Relaxed surfaces of Sn3Li7Ni (R3m)

Miller indices refer to the conventional cell with roughly a = 4.5 Å, c = 31.0 Å. A slab's termination, or an adsorbate's site, needn't be the most stable one. Unless it was free, the lattice is the bulk crystal's, which may come from another functional.

A (0001) slab (7 Li, 1 Ni and 3 Sn atoms), relaxed in RPBE with the first 3 atoms held:
11
Lattice="4.6038 0 0 -2.3019 3.987 0 0 0 23.6894" pbc="T T F"
Li 2.302 1.329 10.831
Li 0 2.658 11.718
Sn 0 0 12.544
Li 0 0 7.382
Li 2.302 1.329 8.318
Sn 0 2.658 8.957
Ni 0 0 9.878
Li 2.302 1.329 13.803
Li 0 2.658 14.583
Sn 0 0 15.503
Li 2.302 1.329 16.56

A (0001) slab with H added as an adsorbate (1 H, 21 Li, 3 Ni and 9 Sn atoms), relaxed in RPBE with the first 21 atoms held:
34
Lattice="0 7.974 0 -6.9057 3.987 0 0 0 23.6894" pbc="T T F"
Li -2.302 1.329 5.88
Li -4.604 5.316 5.88
Li 0 5.316 5.88
Sn 0 0 6.937
Sn -2.302 3.987 6.937
Sn -4.604 7.974 6.937
Li -4.604 2.658 7.857
Li 0 2.658 7.857
Li -2.302 6.645 7.857
Li -2.302 1.329 8.636
Li -4.604 5.316 8.636
Li 0 5.316 8.636
Sn 0 0 9.895
Sn -2.302 3.987 9.895
Sn -4.604 7.974 9.895
Li -4.604 2.658 10.721
Li 0 2.658 10.721
Li -2.302 6.645 10.721
Li -2.302 1.329 11.608
Li -4.604 5.316 11.608
Li 0 5.316 11.608
Ni -6.901 3.99 12.674
Ni -2.307 3.99 12.674
Ni -4.604 7.968 12.674
Sn -0.045 2.684 13.446
Sn -2.257 6.671 13.446
Sn -4.604 10.58 13.446
Li -4.604 5.316 13.911
Li -2.302 1.329 14.286
Li 0 5.316 14.286
Li -6.301 4.336 15.293
Li -2.906 4.336 15.293
Li -4.604 7.276 15.293
H -4.604 5.316 15.728

A (0001) slab with H added as an adsorbate (1 H, 21 Li, 3 Ni and 9 Sn atoms), relaxed in RPBE with the first 21 atoms held:
34
Lattice="0 7.974 0 -6.9057 3.987 0 0 0 23.6894" pbc="T T F"
Li -2.302 1.329 5.88
Li -4.604 5.316 5.88
Li 0 5.316 5.88
Sn 0 0 6.937
Sn -2.302 3.987 6.937
Sn -4.604 7.974 6.937
Li -4.604 2.658 7.857
Li 0 2.658 7.857
Li -2.302 6.645 7.857
Li -2.302 1.329 8.636
Li -4.604 5.316 8.636
Li 0 5.316 8.636
Sn 0 0 9.895
Sn -2.302 3.987 9.895
Sn -4.604 7.974 9.895
Li -4.604 2.658 10.721
Li 0 2.658 10.721
Li -2.302 6.645 10.721
Li -2.302 1.329 11.608
Li -4.604 5.316 11.608
Li 0 5.316 11.608
Ni 0 0.015 12.605
Ni -2.289 3.979 12.605
Ni -4.617 7.966 12.605
Sn 0 2.658 13.385
Sn -4.604 2.658 13.511
Sn -2.302 6.645 13.511
Li -4.582 5.303 14.09
Li 0 5.341 14.09
Li -2.324 9.29 14.09
Li -2.341 4.009 15.076
Li 0 7.929 15.076
Li -4.565 7.996 15.076
H 0 2.658 15.306

A (0001) slab (21 Li, 3 Ni and 9 Sn atoms), relaxed in RPBE with the first 21 atoms held:
33
Lattice="0 7.974 0 -6.9057 3.987 0 0 0 23.6894" pbc="T T F"
Li -2.302 1.329 5.88
Li -4.604 5.316 5.88
Li 0 5.316 5.88
Sn 0 0 6.937
Sn -2.302 3.987 6.937
Sn -4.604 7.974 6.937
Li -4.604 2.658 7.857
Li 0 2.658 7.857
Li -2.302 6.645 7.857
Li -2.302 1.329 8.636
Li -4.604 5.316 8.636
Li 0 5.316 8.636
Sn 0 0 9.895
Sn -2.302 3.987 9.895
Sn -4.604 7.974 9.895
Li -4.604 2.658 10.721
Li 0 2.658 10.721
Li -2.302 6.645 10.721
Li -2.302 1.329 11.608
Li -4.604 5.316 11.608
Li 0 5.316 11.608
Ni -2.301 3.986 12.575
Ni -4.604 7.975 12.575
Ni -0.001 7.973 12.575
Sn -0.003 2.66 13.497
Sn -2.299 6.647 13.497
Sn -4.604 10.628 13.497
Li -2.302 1.329 14.141
Li -4.604 5.316 14.11
Li 0 5.316 14.141
Li -6.881 4.001 15.069
Li -2.326 4.001 15.069
Li -4.604 7.946 15.069
